Relaxed crystal structures

Ba3SrSb2O9 (P63/m), relaxed in r2SCAN:
{"group": "P6_3/m", "cell": {"a": 6.122, "c": 15.202}, "sites": [["Ba", "2a", 0, 0, 0.25], ["Ba", "4f", "1/3", "2/3", 0.0992], ["Sr", "2b", 0, 0, 0], ["Sb", "4f", "1/3", "2/3", 0.6558], ["O", "6h", 0.4771, 0.0518, 0.25], ["O", "12i", 0.1169, 0.3585, 0.5934]]}
